Relaxed point defects in TlAlF4 (P4/mmm)

Each is one defect in a periodic cell, named by the atoms that it adds and removes. Nearby atoms may have rearranged, and its site needn't be the most stable one. Unless it was free, the lattice is the bulk crystal's, which may come from another functional.

Tl in place of one F atom (Al8F31Tl9, charge +2), loosely relaxed in r2SCAN:
48
Lattice="0 7.2908 -6.3169 7.2908 0 -6.3169 -7.2908 0 -6.3169" pbc="T T T"
F -0.003 5.464 -15.846
Al 1.822 5.498 -15.804
F -1.821 7.288 -15.845
F -1.819 5.469 -14.101
F 1.809 5.462 -14.041
Tl -0.254 3.896 -12.951
Tl -3.388 7.042 -12.952
Tl -3.671 3.624 -12.382
Tl 1.821 1.82 -11.78
F -1.677 1.834 -11.251
F -1.822 5.465 -11.298
F 5.468 5.468 -11.336
F 1.803 5.32 -11.247
F -5.456 5.609 -11.247
F -3.633 1.825 -9.557
F -5.468 3.657 -9.551
Al 5.468 5.468 -9.563
F 1.822 7.28 -9.554
Al -1.792 1.823 -9.49
Al 5.437 1.822 -9.492
F 5.464 3.648 -9.534
F -1.817 3.65 -9.486
Al 1.822 5.439 -9.486
F -3.641 5.464 -9.485
Al -1.823 5.468 -9.527
F -0.005 5.472 -9.483
F 3.648 5.472 -9.53
F -1.828 7.285 -9.487
F 1.824 0.079 -9.378
F 0.079 1.822 -9.375
F 3.566 1.823 -9.383
F 1.822 3.567 -9.373
Al 1.823 1.822 -9.002
F -5.466 1.826 -7.793
F -1.833 1.811 -7.727
F 5.479 1.842 -7.728
F -1.823 5.471 -7.725
F 1.84 5.483 -7.723
F 1.825 1.821 -7.328
Tl -3.415 3.873 -6.688
Tl -0.233 7.065 -6.691
Tl 0.023 0.021 -6.069
Tl 3.623 0.018 -6.005
Tl 0.021 3.627 -6.009
F 1.819 1.82 -4.964
F -1.964 1.802 -4.936
F -0.013 1.821 -3.237
Al 1.822 1.823 -3.222

Tl in place of one F atom (Al8F31Tl9, charge +4), loosely relaxed in r2SCAN:
48
Lattice="0 7.2908 -6.3169 7.2908 0 -6.3169 -7.2908 0 -6.3169" pbc="T T T"
F -1.652 7.265 -15.938
Al -1.783 5.437 -15.772
F 0.053 5.352 -15.529
F -1.859 5.539 -13.977
F 1.974 5.581 -13.974
Tl -0.203 2.183 -12.951
Tl 0.097 4.894 -12.753
Tl -3.556 7.2 -12.664
Tl -3.708 3.645 -12.462
Tl 3.659 7.194 -12.339
F -1.861 1.918 -11.277
F -1.708 5.278 -11.265
F 1.829 5.237 -11.224
F 5.734 5.335 -11.233
F -5.659 5.386 -11.222
F 3.56 1.764 -9.821
F 0.185 1.892 -9.815
F -1.766 7.285 -9.695
F 1.81 0.015 -9.597
F -3.608 5.48 -9.581
F 1.79 7.268 -9.58
Al -1.729 1.789 -9.497
Al -5.418 5.45 -9.453
Al -1.776 5.448 -9.474
F 0.047 5.387 -9.455
F 3.689 5.536 -9.535
F -3.577 1.718 -9.426
Al -5.41 1.789 -9.403
F 5.386 3.611 -9.367
Al 1.869 5.435 -9.431
F -5.352 3.615 -9.31
F -1.814 3.607 -9.312
F 1.948 3.575 -9.272
Al 1.869 1.774 -9.24
F 5.166 1.667 -7.769
F -1.469 1.66 -7.744
F -1.762 5.631 -7.695
F -5.346 1.681 -7.61
F 1.831 5.587 -7.649
F 1.785 1.626 -7.534
Tl -3.434 3.631 -6.557
Tl 0.095 3.595 -6.52
Tl 0.014 6.706 -6.194
Tl -0.005 0.406 -5.989
F -1.547 1.939 -4.966
F 1.629 1.901 -4.847
Al -1.877 1.806 -3.222
F -0.018 1.844 -2.843

Tl in place of one F atom (Al8F31Tl9, charge +3, atomic moments summing to 0.9 μB), loosely relaxed in r2SCAN:
48
Lattice="0 7.2908 -6.3169 7.2908 0 -6.3169 -7.2908 0 -6.3169" pbc="T T T"
F -0.009 5.464 -15.836
Al 1.819 5.492 -15.805
F -1.822 7.282 -15.838
F 1.78 5.433 -14.032
F -1.825 5.47 -14.046
Tl -0.288 3.926 -12.873
Tl -3.358 7.017 -12.87
Tl -3.706 3.591 -12.381
Tl 1.81 1.823 -11.861
F -1.684 1.837 -11.265
F 1.799 5.326 -11.262
F -1.821 5.467 -11.31
F 5.469 5.467 -11.334
F -5.453 5.599 -11.26
F -3.634 1.823 -9.59
F -5.469 3.655 -9.575
Al 5.468 5.468 -9.554
F 1.825 7.281 -9.585
Al -1.798 1.819 -9.494
Al 5.444 1.826 -9.494
F -1.815 3.648 -9.478
F 5.467 3.654 -9.525
Al 1.826 5.445 -9.49
F -3.641 5.465 -9.477
Al -1.823 5.468 -9.511
F -0.004 5.471 -9.474
F 3.654 5.472 -9.527
F -1.829 7.287 -9.477
F 1.825 0.082 -9.412
F 0.083 1.822 -9.409
F 3.563 1.824 -9.421
F 1.822 3.564 -9.407
Al 1.825 1.823 -9.009
F -5.458 1.822 -7.818
F -1.866 1.779 -7.721
F 5.508 1.869 -7.721
F -1.823 5.47 -7.707
F 1.872 5.512 -7.718
F 1.826 1.821 -7.336
Tl -3.396 3.888 -6.64
Tl -0.256 7.049 -6.644
Tl 0.059 0.055 -6.069
Tl 3.619 0.014 -5.981
Tl 0.022 3.632 -5.983
F 1.816 1.823 -4.99
F -1.952 1.799 -4.949
F -0.009 1.823 -3.259
Al 1.824 1.823 -3.244

Tl in place of one F atom (Al8F31Tl9, charge +1, atomic moments summing to 0.5 μB), relaxed in r2SCAN:
48
Lattice="0 7.2908 -6.3169 7.2908 0 -6.3169 -7.2908 0 -6.3169" pbc="T T T"
F 0.007 5.476 -15.899
Al 1.825 5.487 -15.802
F -1.819 5.464 -14.161
F 1.811 5.455 -14.04
Tl -0.202 3.861 -12.843
Tl -3.436 7.073 -12.847
Tl -3.573 3.71 -12.506
Tl -0.076 7.227 -12.508
Tl 1.824 1.816 -11.813
F 5.47 5.468 -11.358
F -1.725 1.872 -11.247
F 1.762 5.366 -11.245
F -1.823 5.466 -11.222
F -5.416 5.564 -11.245
F -1.813 0.006 -9.579
F -3.638 1.823 -9.56
F 5.457 3.638 -9.59
F -5.47 3.654 -9.55
F 3.639 5.462 -9.586
Al 5.469 5.468 -9.585
F 1.824 7.284 -9.555
Al -1.804 1.824 -9.487
Al 5.449 1.821 -9.489
Al 1.82 5.45 -9.485
Al -1.823 5.468 -9.471
F 1.819 0.065 -9.367
F 0.063 1.817 -9.361
F 3.581 1.828 -9.373
F 1.827 3.582 -9.364
F -1.818 3.651 -9.44
F -3.639 5.466 -9.438
F -0.007 5.47 -9.436
F -1.827 7.285 -9.437
Al 1.823 1.823 -9.056
F -5.46 1.828 -7.816
F -1.847 1.808 -7.725
F 5.487 1.847 -7.726
F -1.823 5.47 -7.678
F 1.84 5.492 -7.723
F 1.826 1.822 -7.372
Tl -3.427 3.856 -6.607
Tl -0.224 7.084 -6.613
Tl 3.567 0.065 -6.037
Tl 0.073 3.581 -6.045
F 1.816 1.821 -4.974
F -1.915 1.76 -4.932
F -0.008 1.824 -3.232
Al 1.822 1.824 -3.235
